Relaxed structures from a DFT study of an O vacancy near the interface of amorphous Al2O3 on ZnO(11-20)

They can include metastable forms and reference structures, such as a clean host or a free molecule. Learned potentials proposed many of the starting structures, and made any amorphous part.

A reaction's end (Al50HO138Zn64, charge +1), relaxed in r2SCAN:
253
Lattice="11.2082 0 0 0 10.4233 0 0 0 24.4161" pbc="T T T"
Zn 7.517 2.712 0.264
O 3.92 7.175 0.522
O 9.679 1.752 0.586
Zn 3.812 5.177 0.627
O 7.559 10.074 0.6
Zn 9.552 10.218 0.594
O 7.543 4.625 0.688
Zn 1.86 2.633 0.808
O 1.858 4.623 0.757
Zn 1.97 7.922 0.777
Zn 7.636 7.954 0.836
O 1.979 9.826 0.796
O 3.775 2.094 0.861
O 9.466 7.288 0.85
Zn 3.722 0.087 0.953
Zn 9.298 5.261 0.95
O 6.719 2.1 2.184
Zn 6.631 5.219 2.245
Zn 6.722 0.145 2.311
Zn 10.338 2.534 2.26
O 4.723 4.662 2.286
Zn 4.816 7.819 2.256
O 4.871 9.809 2.338
O 10.373 9.783 2.344
O 1.029 1.973 2.393
Zn 4.879 2.699 2.406
O 10.402 4.529 2.372
O 1.116 7.191 2.437
O 6.67 7.214 2.353
Zn 10.475 7.829 2.439
Zn 1.023 10.409 2.352
Zn 1.028 5.24 2.47
O 3.898 1.975 3.947
O 9.467 1.973 3.93
Zn 7.61 2.635 3.85
O 7.579 4.606 3.907
O 3.899 7.214 3.9
O 7.607 9.801 3.898
Zn 2.021 2.579 3.985
O 2.017 4.559 4.005
Zn 3.864 5.239 3.954
Zn 9.452 5.178 3.996
O 9.478 7.158 3.997
Zn 2.039 7.846 4.028
Zn 7.616 7.817 3.956
O 2.022 9.816 3.98
Zn 3.897 10.415 3.958
Zn 9.472 10.42 3.961
O 6.705 1.967 5.502
Zn 10.426 2.573 5.54
Zn 6.682 5.195 5.535
Zn 4.828 7.801 5.538
Zn 6.7 10.412 5.534
O 1.088 1.956 5.604
Zn 4.838 2.593 5.561
O 4.812 4.572 5.553
O 10.426 4.55 5.586
Zn 1.081 5.182 5.622
O 1.094 7.161 5.621
O 6.687 7.171 5.569
Zn 10.433 7.788 5.59
O 4.837 9.776 5.558
O 10.422 9.767 5.57
Zn 1.078 10.403 5.594
Zn 7.655 2.557 7.117
O 7.638 4.535 7.132
O 7.64 9.754 7.145
O 3.907 1.941 7.169
O 9.52 1.927 7.178
Zn 2.038 2.564 7.214
O 2.029 4.541 7.227
Zn 3.89 5.174 7.18
Zn 9.507 5.155 7.216
O 9.502 7.136 7.206
O 3.901 7.15 7.161
Zn 2.036 7.777 7.231
Zn 7.641 7.78 7.158
O 2.027 9.754 7.199
Zn 3.892 10.386 7.163
Zn 9.507 10.373 7.206
Zn 6.698 5.141 8.731
O 6.745 1.917 8.761
Zn 10.468 2.523 8.786
Zn 4.877 2.55 8.76
O 4.832 4.529 8.8
O 10.451 4.501 8.826
O 6.705 7.122 8.791
Zn 4.837 7.768 8.769
Zn 10.483 7.755 8.781
O 4.849 9.739 8.763
O 10.443 9.728 8.827
Zn 1.095 10.379 8.813
Zn 6.714 10.364 8.768
O 1.139 1.934 8.863
Zn 1.111 5.127 8.862
O 1.125 7.111 8.863
Zn 7.71 2.518 10.348
O 7.654 4.505 10.318
Zn 7.745 7.739 10.293
O 7.679 9.672 10.345
O 9.571 1.848 10.424
O 3.98 1.924 10.386
Zn 3.905 5.121 10.416
O 3.916 7.101 10.385
O 9.559 7.067 10.391
O 2.028 9.713 10.397
Zn 3.883 10.363 10.352
Zn 2.11 2.531 10.475
O 2.032 4.525 10.5
Zn 9.54 5.068 10.472
Zn 2.057 7.749 10.457
Zn 9.558 10.28 10.506
H 6.491 6.945 11.827
O 4.898 9.674 11.909
O 6.777 1.784 11.993
Zn 10.642 2.374 11.976
Zn 4.891 2.493 12.039
Zn 6.834 5.16 11.977
Zn 4.878 7.695 11.984
O 1.307 1.8 12.148
O 10.501 4.346 12.078
O 4.919 4.523 12.083
Zn 10.43 7.614 12.064
Zn 1.179 10.25 12.128
Zn 6.779 10.173 12.051
Zn 1.135 5.096 12.203
O 1.187 7.156 12.235
O 10.49 9.62 12.155
O 7.945 4.094 13.119
O 9.012 6.427 13.053
O 8.024 9.22 13.184
O 2.63 9.42 13.212
O 9.291 1.525 13.395
O 3.739 1.616 13.358
Al 7.718 2.406 13.382
O 2.451 4.216 13.422
O 3.757 6.801 13.372
Al 4.134 10.315 13.495
Al 9.598 4.804 13.624
Al 4.019 5.042 13.575
Al 2.266 7.763 13.577
Al 2.185 2.405 13.771
Al 9.594 10 13.832
Al 8.311 7.703 14.001
O 0.558 2.894 14.354
O 0.13 5.594 14.358
O 5.52 9.975 14.443
O 11.102 0.262 14.579
O 9.908 8.272 14.597
Al 10.386 1.948 14.826
O 6.75 1.976 14.781
O 4.94 4.288 14.878
O 9.499 3.709 15.083
O 1.336 8.128 15.105
Al 1.282 4.39 15.248
Al 11.088 7.117 15.195
Al 6.795 0.237 15.359
O 7.559 7.209 15.49
O 8.567 10.39 15.485
O 2.443 0.405 15.68
O 2.524 3.014 15.74
O 2.738 5.588 15.729
Al 1.011 9.883 15.69
Al 6.118 3.189 15.911
Al 3.766 4.189 16.266
O 4.958 7.711 16.336
O 6.877 4.786 16.409
O 10.165 1.815 16.598
Al 6.206 6.437 16.556
O 10.289 6.64 16.692
Al 3.155 1.531 16.846
Al 10.054 3.572 16.759
Al 8.713 7.381 16.85
O 4.634 2.724 16.935
O 0.405 4.402 16.862
Al 3.428 6.79 16.99
O 6.349 10.383 17.042
Al 9.47 0.16 17.059
O 11.131 9.739 17.175
O 7.218 2.536 17.3
O 4.607 5.439 17.476
Al 5.018 9.141 17.613
O 3.934 0.095 17.846
O 1.744 6.858 17.755
O 8.842 8.844 17.812
Al 7.468 4.162 17.927
Al 0.243 5.911 18.016
O 7.329 6.844 17.964
O 9.201 4.348 18.128
Al 6.988 1.109 18.272
O 2.142 1.629 18.412
O 3.894 7.926 18.442
O 8.679 0.73 18.621
O 2.799 4.188 18.84
Al 11.065 9.033 18.835
Al 4.528 4.496 19.03
Al 7.605 8.298 19
Al 1.338 3.066 19.117
O 10.684 7.291 19.141
Al 2.811 0.167 19.188
O 6.282 4.12 19.231
Al 2.37 7.699 19.184
O 6.126 9.222 19.192
O 1.609 9.274 19.3
O 10.882 2.386 19.407
O 0.393 4.745 19.407
Al 9.975 3.944 19.765
O 6.271 1.477 19.957
Al 9.683 1.257 20.092
O 10.378 9.943 20.2
O 8.626 2.783 20.285
O 2.182 6.658 20.503
Al 5.666 10.303 20.532
Al 6.961 3.114 20.582
O 8.159 7.784 20.564
Al 2.356 4.829 20.686
Al 9.794 6.965 20.669
O 3.87 10.334 20.675
O 4.216 4.754 20.77
O 1.817 3.06 20.87
O 9.459 5.234 20.908
O 6.862 4.398 21.816
O 11.028 7.625 21.785
O 6.622 9.668 21.872
O 1.357 0.194 22.048
O 10.112 1.179 21.973
Al 10.864 9.939 21.968
Al 5.277 5.101 22.125
Al 1.644 1.999 22.213
O 5.444 6.862 22.16
Al 1.593 7.096 22.169
Al 7.091 7.797 22.169
O 1.837 5.275 22.374
Al 3.102 10.129 22.371
Al 8.639 4.947 22.529
O 2.911 8.288 22.547
O 3.284 1.593 22.745
O 8.463 6.787 22.809
O 8.752 3.288 23.091
Al 10.101 2.279 23.369
Al 4.558 7.939 23.425
O 10.156 9.223 23.448
O 0.655 2.819 23.482
O 4.606 4.185 23.506
O 6.112 1.589 23.627
O 10.285 5.308 23.596
Al 10.222 7.361 23.57
O 4.498 9.823 23.586
Al 6.344 10.178 23.636
Al 4.543 2.41 23.689
Al 0.829 5.045 23.768
O 6.371 8.26 23.841
O 0.862 6.972 23.928

A reaction's end (Al50HO138Zn64, charge +1), relaxed in r2SCAN:
253
Lattice="11.2082 0 0 0 10.4233 0 0 0 24.4161" pbc="T T T"
Zn 7.522 2.712 0.271
O 3.918 7.178 0.523
O 9.665 1.761 0.578
Zn 3.809 5.181 0.631
O 7.553 10.079 0.61
Zn 9.545 10.224 0.594
O 7.542 4.628 0.685
Zn 1.857 2.639 0.809
O 1.853 4.628 0.754
O 9.461 7.296 0.846
Zn 1.969 7.925 0.781
Zn 7.63 7.961 0.844
O 1.978 9.832 0.79
O 3.773 2.099 0.865
Zn 3.72 0.093 0.966
Zn 9.295 5.269 0.951
O 6.718 2.098 2.192
Zn 6.631 5.214 2.249
Zn 6.72 0.144 2.328
Zn 10.332 2.533 2.259
O 4.722 4.66 2.286
Zn 4.815 7.815 2.263
O 4.87 9.806 2.343
O 10.37 9.784 2.34
O 1.023 1.972 2.389
Zn 4.878 2.697 2.414
O 10.399 4.529 2.367
O 1.113 7.19 2.435
O 6.669 7.211 2.355
Zn 10.472 7.829 2.439
Zn 1.021 10.407 2.352
Zn 1.025 5.239 2.473
O 3.896 1.966 3.95
O 9.464 1.965 3.927
Zn 7.604 2.626 3.866
O 7.575 4.597 3.91
O 3.897 7.205 3.901
O 7.602 9.794 3.916
Zn 2.018 2.571 3.985
O 2.014 4.55 4.002
Zn 3.862 5.23 3.958
Zn 9.448 5.17 3.996
O 9.475 7.151 3.991
Zn 2.038 7.838 4.032
Zn 7.611 7.808 3.965
O 2.021 9.809 3.977
Zn 3.897 10.405 3.968
Zn 9.468 10.413 3.962
O 6.702 1.945 5.513
Zn 10.424 2.561 5.539
Zn 6.681 5.182 5.544
Zn 4.824 7.78 5.549
O 1.086 1.942 5.602
Zn 4.836 2.579 5.567
O 10.424 4.537 5.582
O 4.809 4.557 5.551
Zn 1.078 5.17 5.623
O 1.09 7.149 5.618
O 6.686 7.159 5.576
Zn 10.431 7.773 5.589
O 4.836 9.755 5.561
O 10.421 9.755 5.567
Zn 1.079 10.389 5.595
Zn 6.699 10.389 5.566
Zn 7.643 2.52 7.142
O 7.635 4.497 7.131
O 3.905 1.917 7.173
O 9.519 1.913 7.176
Zn 2.038 2.549 7.213
O 2.021 4.525 7.228
Zn 9.497 5.132 7.214
Zn 3.886 5.151 7.184
O 3.878 7.128 7.158
O 9.502 7.11 7.192
Zn 2.012 7.755 7.245
Zn 7.647 7.762 7.178
O 2.025 9.735 7.201
O 7.638 9.739 7.185
Zn 3.897 10.362 7.169
Zn 9.501 10.362 7.196
Zn 6.696 5.135 8.725
O 6.755 1.842 8.789
Zn 4.894 2.506 8.762
Zn 10.463 2.519 8.781
O 4.838 4.484 8.786
O 10.445 4.493 8.83
O 6.7 7.11 8.769
Zn 4.834 7.735 8.762
Zn 10.411 7.724 8.809
O 4.858 9.712 8.763
O 10.42 9.706 8.823
Zn 1.071 10.356 8.8
O 1.128 1.912 8.856
Zn 1.105 5.122 8.861
O 1.082 7.106 8.878
Zn 6.744 10.277 8.853
Zn 7.707 2.538 10.345
O 7.649 4.492 10.309
Zn 3.842 10.321 10.321
O 9.561 1.824 10.417
O 3.981 1.885 10.386
Zn 2.118 2.514 10.45
Zn 3.925 5.102 10.404
O 3.923 7.071 10.377
O 9.459 7.082 10.407
Zn 2.091 7.728 10.443
O 1.984 9.692 10.395
O 2.045 4.502 10.483
Zn 9.518 5.082 10.464
Zn 7.466 7.524 10.534
O 7.659 9.587 10.523
Zn 9.536 10.267 10.47
Zn 10.644 2.373 11.943
Zn 6.836 5.338 11.943
Zn 5.131 7.528 11.914
O 4.797 9.59 11.87
O 6.777 1.833 12.009
Zn 4.87 2.519 12.031
Zn 10.491 7.576 11.989
O 1.306 1.8 12.137
O 10.53 4.341 12.057
O 4.925 4.503 12.072
Zn 1.173 10.247 12.123
Zn 6.555 10.31 12.057
Zn 1.17 5.083 12.184
O 1.212 7.144 12.227
H 8.264 9.025 12.152
O 10.468 9.601 12.176
O 7.967 4.159 13.077
O 9.132 6.443 13.073
O 8.074 9.161 13.107
O 2.589 9.44 13.258
O 9.301 1.531 13.397
O 3.736 1.6 13.355
Al 7.742 2.476 13.376
O 2.476 4.221 13.423
O 3.79 6.806 13.353
Al 4.123 10.291 13.449
Al 9.641 4.797 13.605
Al 4.05 5.055 13.554
Al 2.3 7.754 13.562
Al 2.193 2.421 13.737
Al 9.673 10.012 13.869
Al 8.355 7.625 14.037
O 5.661 10.059 14.241
O 0.578 2.904 14.35
O 0.154 5.586 14.367
O 11.149 0.283 14.597
O 9.901 8.295 14.647
O 6.778 2.045 14.783
Al 10.402 1.971 14.818
O 4.942 4.314 14.891
O 9.51 3.711 15.07
O 1.348 8.116 15.104
Al 11.101 7.113 15.193
Al 6.802 0.316 15.337
Al 1.294 4.391 15.258
O 8.558 10.376 15.424
O 7.554 7.211 15.501
O 2.497 0.364 15.743
O 2.533 3.01 15.749
Al 1.05 9.871 15.702
O 2.728 5.595 15.752
Al 6.118 3.229 15.92
Al 3.762 4.204 16.269
O 4.955 7.747 16.331
O 6.886 4.809 16.428
O 10.138 1.811 16.582
Al 6.187 6.449 16.577
O 10.29 6.632 16.689
Al 10.049 3.573 16.759
Al 3.166 1.55 16.87
O 0.406 4.393 16.873
Al 8.716 7.373 16.863
Al 9.46 0.149 17.044
O 4.641 2.756 16.955
Al 3.42 6.811 16.987
O 6.327 10.412 16.992
O 11.132 9.742 17.17
O 7.213 2.545 17.306
O 4.615 5.472 17.479
Al 5.015 9.166 17.62
O 1.742 6.88 17.764
O 8.825 8.862 17.777
O 3.971 0.14 17.901
Al 7.471 4.165 17.941
Al 0.244 5.92 18.018
O 7.322 6.868 17.974
O 9.202 4.361 18.124
Al 6.968 1.111 18.27
O 2.139 1.643 18.422
O 3.9 7.947 18.443
O 8.665 0.731 18.608
O 2.798 4.207 18.833
Al 11.083 9.046 18.834
Al 4.528 4.51 19.028
Al 7.611 8.329 18.996
Al 1.333 3.085 19.112
O 10.671 7.309 19.133
Al 2.815 0.192 19.212
O 6.281 4.136 19.237
Al 2.38 7.716 19.193
O 6.145 9.278 19.172
O 1.619 9.29 19.304
O 10.876 2.402 19.392
O 0.392 4.762 19.413
Al 9.973 3.959 19.764
O 6.266 1.497 19.962
Al 9.677 1.269 20.078
O 10.379 9.957 20.187
O 8.622 2.795 20.271
O 2.185 6.672 20.506
Al 5.663 10.326 20.539
Al 6.958 3.127 20.587
O 8.157 7.811 20.559
Al 2.354 4.842 20.688
Al 9.787 6.981 20.669
O 3.87 10.344 20.695
O 4.213 4.764 20.769
O 1.814 3.071 20.865
O 9.452 5.249 20.902
O 6.86 4.413 21.818
O 11.028 7.643 21.778
O 6.617 9.679 21.874
O 1.353 0.205 22.044
O 10.105 1.189 21.961
Al 10.859 9.95 21.961
Al 5.272 5.112 22.126
Al 1.641 2.011 22.211
O 5.44 6.874 22.158
Al 1.59 7.107 22.172
Al 7.087 7.811 22.169
O 1.83 5.285 22.373
Al 3.096 10.139 22.387
Al 8.637 4.959 22.529
O 2.907 8.298 22.553
O 3.278 1.604 22.752
O 8.464 6.801 22.799
O 8.749 3.296 23.078
Al 10.095 2.285 23.361
Al 4.556 7.948 23.43
O 10.15 9.236 23.442
O 0.647 2.825 23.478
O 4.602 4.193 23.505
O 6.11 1.597 23.63
O 10.279 5.319 23.592
Al 10.217 7.374 23.569
O 4.496 9.832 23.595
Al 6.341 10.186 23.643
Al 4.541 2.418 23.694
Al 0.823 5.055 23.768
O 6.37 8.267 23.841
O 0.856 6.983 23.927

A reaction's end (Al50HO138Zn64, charge +1), relaxed in HSE06:
253
Lattice="11.2082 0 0 0 10.4233 0 0 0 24.4161" pbc="T T T"
Zn 7.53 2.704 0.252
O 3.93 7.169 0.502
O 9.67 1.756 0.565
Zn 3.825 5.167 0.606
O 7.554 10.056 0.587
Zn 9.549 10.219 0.575
O 1.86 4.627 0.735
O 7.559 4.609 0.693
O 3.776 2.09 0.835
Zn 1.858 2.631 0.781
O 9.473 7.288 0.821
Zn 1.98 7.918 0.763
Zn 7.634 7.936 0.816
O 1.989 9.82 0.796
Zn 3.731 0.081 0.927
Zn 9.313 5.258 0.918
O 6.713 2.089 2.192
Zn 10.342 2.532 2.25
Zn 6.638 5.204 2.243
Zn 4.823 7.814 2.247
Zn 6.718 0.136 2.299
O 4.726 4.656 2.274
O 6.677 7.206 2.34
O 4.864 9.806 2.328
O 10.374 9.785 2.328
Zn 1.027 10.408 2.343
O 1.033 1.976 2.375
Zn 4.872 2.689 2.39
O 10.402 4.531 2.357
O 1.116 7.19 2.42
Zn 10.473 7.829 2.418
Zn 1.03 5.236 2.453
O 3.897 1.974 3.942
O 9.471 1.971 3.922
Zn 7.609 2.628 3.853
O 7.582 4.601 3.912
Zn 3.866 5.233 3.945
O 3.902 7.212 3.894
Zn 7.616 7.811 3.949
O 7.605 9.799 3.894
Zn 2.017 2.578 3.976
O 2.014 4.561 3.994
Zn 9.456 5.175 3.985
O 9.483 7.159 3.984
Zn 2.038 7.841 4.014
O 2.019 9.813 3.977
Zn 3.896 10.411 3.954
Zn 9.473 10.415 3.95
O 6.704 1.966 5.509
Zn 10.424 2.571 5.539
Zn 6.682 5.191 5.538
Zn 4.827 7.798 5.537
Zn 6.7 10.408 5.534
O 1.088 1.957 5.601
Zn 4.835 2.59 5.559
O 4.808 4.573 5.553
O 10.424 4.551 5.584
Zn 1.082 5.18 5.617
O 1.095 7.162 5.614
O 6.689 7.172 5.567
Zn 10.432 7.785 5.584
O 4.833 9.775 5.559
O 10.418 9.768 5.568
Zn 1.078 10.401 5.592
Zn 7.651 2.556 7.128
O 7.633 4.537 7.143
O 3.908 1.943 7.176
O 9.519 1.93 7.183
Zn 2.035 2.564 7.215
O 2.024 4.543 7.23
Zn 3.888 5.172 7.184
Zn 9.505 5.154 7.216
O 9.503 7.139 7.205
O 3.9 7.152 7.165
Zn 2.032 7.776 7.228
Zn 7.64 7.78 7.161
O 2.023 9.756 7.203
O 7.636 9.756 7.153
Zn 3.892 10.385 7.168
Zn 9.505 10.373 7.207
Zn 6.696 5.145 8.744
O 6.741 1.919 8.776
Zn 10.465 2.526 8.794
Zn 4.872 2.552 8.772
O 4.826 4.535 8.812
O 10.444 4.506 8.835
O 6.705 7.128 8.799
Zn 4.835 7.769 8.775
Zn 10.473 7.755 8.789
O 4.842 9.743 8.776
O 10.438 9.731 8.836
Zn 1.093 10.378 8.821
Zn 6.712 10.363 8.779
O 1.137 1.937 8.868
Zn 1.106 5.129 8.866
O 1.12 7.117 8.866
O 7.644 4.508 10.335
Zn 7.728 7.741 10.318
O 3.978 1.931 10.404
O 9.57 1.853 10.436
Zn 7.705 2.517 10.366
Zn 3.899 5.127 10.432
O 3.913 7.109 10.396
O 9.549 7.077 10.404
O 2.024 9.72 10.412
O 7.669 9.677 10.368
Zn 3.884 10.367 10.371
Zn 2.104 2.531 10.487
O 2.026 4.528 10.509
Zn 9.529 5.077 10.48
Zn 2.052 7.756 10.461
Zn 9.55 10.284 10.515
H 6.501 6.963 11.844
O 4.893 9.681 11.937
O 6.776 1.799 12.022
Zn 10.628 2.383 11.997
Zn 6.813 5.137 11.997
Zn 4.852 7.703 12.005
Zn 4.881 2.496 12.064
O 10.495 4.357 12.09
O 4.897 4.533 12.114
Zn 10.42 7.622 12.078
Zn 6.775 10.183 12.075
Zn 1.175 10.256 12.144
O 1.297 1.808 12.164
Zn 1.133 5.099 12.215
O 1.181 7.163 12.244
O 10.479 9.625 12.174
O 7.95 4.104 13.139
O 9.024 6.44 13.082
O 8.018 9.223 13.214
O 2.626 9.42 13.23
O 9.287 1.533 13.41
O 3.724 1.616 13.374
Al 7.72 2.419 13.407
O 2.437 4.217 13.446
O 3.74 6.804 13.39
Al 4.123 10.32 13.518
Al 9.601 4.812 13.635
Al 3.999 5.049 13.612
Al 2.251 7.766 13.588
Al 2.175 2.402 13.79
Al 9.586 10.005 13.85
Al 8.315 7.709 14.025
O 0.554 2.894 14.372
O 0.133 5.601 14.369
O 5.509 9.996 14.466
O 11.092 0.268 14.59
O 9.9 8.282 14.634
O 6.744 1.987 14.797
Al 10.38 1.952 14.837
O 4.935 4.285 14.896
O 9.502 3.712 15.087
O 1.325 8.136 15.111
Al 1.286 4.393 15.247
Al 11.085 7.119 15.208
Al 6.792 0.25 15.372
O 7.563 7.2 15.504
O 8.562 10.408 15.496
O 2.427 0.419 15.684
O 2.752 5.59 15.727
Al 1.002 9.889 15.694
O 2.524 3.017 15.751
Al 6.105 3.191 15.93
Al 3.761 4.19 16.28
O 4.97 7.705 16.348
O 6.871 4.782 16.425
O 10.165 1.823 16.604
Al 6.215 6.434 16.575
O 10.29 6.635 16.701
Al 10.065 3.579 16.757
Al 3.147 1.535 16.851
O 0.412 4.409 16.859
Al 8.721 7.382 16.855
O 4.625 2.734 16.958
Al 3.439 6.789 16.994
Al 9.473 0.167 17.061
O 6.352 10.38 17.051
O 11.128 9.747 17.177
O 7.21 2.528 17.307
O 4.607 5.44 17.487
Al 5.02 9.141 17.612
O 1.749 6.852 17.745
O 3.933 0.094 17.833
O 8.851 8.844 17.815
Al 7.472 4.148 17.931
Al 0.25 5.909 18.014
O 7.34 6.847 17.969
O 9.202 4.342 18.121
Al 6.995 1.102 18.278
O 2.148 1.626 18.421
O 3.883 7.936 18.432
O 8.685 0.726 18.622
O 2.8 4.183 18.842
Al 11.06 9.032 18.829
Al 4.53 4.479 19.024
Al 7.609 8.302 18.996
Al 1.343 3.064 19.123
O 10.693 7.291 19.137
Al 2.816 0.155 19.176
O 6.284 4.108 19.23
Al 2.362 7.697 19.172
O 6.127 9.217 19.186
O 1.607 9.271 19.288
O 10.889 2.388 19.405
O 0.394 4.74 19.397
Al 9.98 3.942 19.751
O 6.282 1.468 19.959
Al 9.692 1.258 20.085
O 10.383 9.945 20.194
O 8.633 2.78 20.27
O 2.186 6.654 20.488
Al 5.669 10.296 20.524
Al 6.97 3.106 20.573
O 8.163 7.784 20.555
Al 2.367 4.827 20.679
Al 9.795 6.963 20.66
O 3.875 10.328 20.659
O 4.223 4.748 20.759
O 1.821 3.063 20.87
O 9.461 5.234 20.885
O 6.87 4.385 21.805
O 11.032 7.618 21.771
O 6.622 9.658 21.859
O 1.366 0.186 22.032
O 10.12 1.18 21.96
Al 10.87 9.944 21.956
Al 5.287 5.088 22.109
O 5.452 6.847 22.149
Al 1.598 7.097 22.148
Al 1.652 1.986 22.199
Al 7.093 7.787 22.152
O 1.848 5.282 22.361
Al 3.11 10.12 22.351
Al 8.653 4.945 22.503
O 2.921 8.283 22.525
O 3.293 1.579 22.724
O 8.47 6.778 22.787
O 8.773 3.295 23.07
Al 10.113 2.279 23.353
Al 4.564 7.931 23.404
O 10.163 9.224 23.427
O 0.666 2.786 23.472
O 4.617 4.168 23.486
Al 10.229 7.364 23.546
O 6.117 1.575 23.619
O 10.302 5.312 23.572
O 4.504 9.813 23.566
Al 6.348 10.165 23.62
Al 4.55 2.395 23.669
Al 0.843 5.078 23.756
O 6.375 8.25 23.817
O 0.871 6.982 23.906
